Relaxed surfaces of CdAgInS3 (C222)

Miller indices refer to the conventional cell with roughly a = 5.8 Å, b = 17.2 Å, c = 5.8 Å. A slab's termination, or an adsorbate's site, needn't be the most stable one. Unless it was free, the lattice is the bulk crystal's, which may come from another functional.

A (001) slab (4 Ag, 4 Cd, 4 In and 12 S atoms), relaxed in r2SCAN+rVV10 with the first 12 atoms held:
24
Lattice="5.7854 0 0 -2.8927 8.5472 0 0 0 24.785" pbc="T T F"
S 1.446 4.274 10.09
S 4.357 1.461 10.153
S -1.464 7.086 10.153
Cd 0 0 11.646
Ag 2.893 2.906 11.646
Ag 0 5.641 11.646
S 1.429 1.461 13.139
S 1.464 7.086 13.139
S -1.446 4.274 13.202
Cd 2.893 0 14.615
In 0 2.844 14.615
In 2.893 5.703 14.615
S -1.446 4.274 7.168
S 0.743 0.751 7.265
S 2.149 7.796 7.265
In -0.103 2.875 8.636
In 2.995 5.672 8.636
Cd 2.893 0 8.677
S 4.688 1.179 16.087
S 1.446 4.274 16.116
S -1.795 7.369 16.087
Ag 3.019 2.654 16.675
Ag -0.126 5.894 16.675
Cd 0 0 18.924

A (021) slab (6 Ag, 6 Cd, 6 In and 18 S atoms), relaxed in r2SCAN+rVV10 with the first 14 atoms held:
36
Lattice="5.7854 0 0 -2.8927 10.4081 0 0 0 28.5344" pbc="T T F"
Ag 2.893 2.386 11.58
S 4.339 4.397 12.077
In 2.893 6.378 12.422
S -1.464 8.356 12.846
Cd 0 0 13.238
S 1.429 2.052 13.631
In 0 4.03 14.054
S 1.446 6.011 14.399
Ag 0 8.022 14.896
S 1.464 10.06 15.298
Cd 2.893 1.695 15.677
S 4.357 3.737 16.055
Ag 2.893 5.775 16.457
S -1.446 7.786 16.955
S 4.314 1.013 7.281
S 4.235 5.073 7.644
In 3.288 2.939 8.235
S -1.325 9.096 8.641
Cd 3.219 6.969 8.819
In 0.051 0.558 9.118
S 1.297 2.704 9.623
Ag -0.282 4.751 9.795
S 1.388 6.651 10.461
Cd -0.007 8.803 10.781
S 4.399 0.374 11.178
In 2.859 9.731 17.299
S 1.304 1.375 17.629
Cd -0.133 3.401 18.264
S 1.406 5.471 18.51
In 0.008 7.48 18.97
S 1.274 9.622 19.227
Ag 3.014 1.709 19.261
Cd 3.303 5.176 20.133
Ag 2.957 8.511 20.434
S 4.516 3.082 20.46
S -1.126 7.065 21.119

A (101) slab (10 Ag, 10 Cd, 10 In and 30 S atoms), relaxed in r2SCAN+rVV10:
60
Lattice="8.2912 0 0 0 17.0944 0 0 0 22.7877" pbc="T T F"
S 8.18 4.221 6.734
S 8.279 9.899 6.759
S 4.239 15.655 7.146
S 8.267 15.592 7.183
S 4.205 4.328 7.301
S 4.172 10.056 7.297
Ag 1.928 3.348 7.709
Cd 6.323 8.83 7.714
Cd 1.996 8.899 7.671
In 6.326 3.215 7.808
Ag 2.135 14.58 7.818
In 6.228 14.527 7.858
Ag 0.012 5.289 8.996
Ag 0.082 10.981 8.996
S 2.099 1.455 9.347
In 4.103 5.707 9.337
S 6.264 6.938 9.348
S 1.999 6.999 9.303
Cd 0.107 17.001 9.261
Cd 4.116 17.039 9.254
S 6.272 1.348 9.373
In 4.169 11.355 9.393
S 6.319 12.606 9.357
S 2.069 12.652 9.41
In 2.127 2.837 11.394
Ag 6.273 2.921 11.394
S 0.118 4.3 11.383
S 4.136 4.3 11.405
Cd 2.127 8.445 11.394
Cd 6.273 8.423 11.394
S 0.041 9.912 11.355
S 4.213 9.912 11.433
In 2.127 14.144 11.394
Ag 6.273 14.164 11.394
S 0.097 15.581 11.409
S 4.157 15.581 11.378
S 6.274 1.348 13.415
S 2.156 1.455 13.44
S 6.282 6.938 13.44
In 0.086 11.355 13.395
S 6.226 12.606 13.431
S 2.186 12.652 13.378
In 0.152 5.707 13.451
S 2.255 6.999 13.485
Cd 0.138 17.039 13.534
Cd 4.148 17.001 13.527
Ag 4.243 5.289 13.791
Ag 4.172 10.981 13.792
In 6.317 14.527 14.93
In 6.22 3.215 14.979
Ag 2.119 14.58 14.97
Ag 2.327 3.348 15.079
Cd 6.223 8.83 15.074
Cd 2.258 8.899 15.117
S 0.05 4.328 15.487
S 0.082 10.056 15.491
S 4.279 15.592 15.605
S 0.015 15.655 15.641
S 4.267 9.899 16.029
S 4.365 4.221 16.054
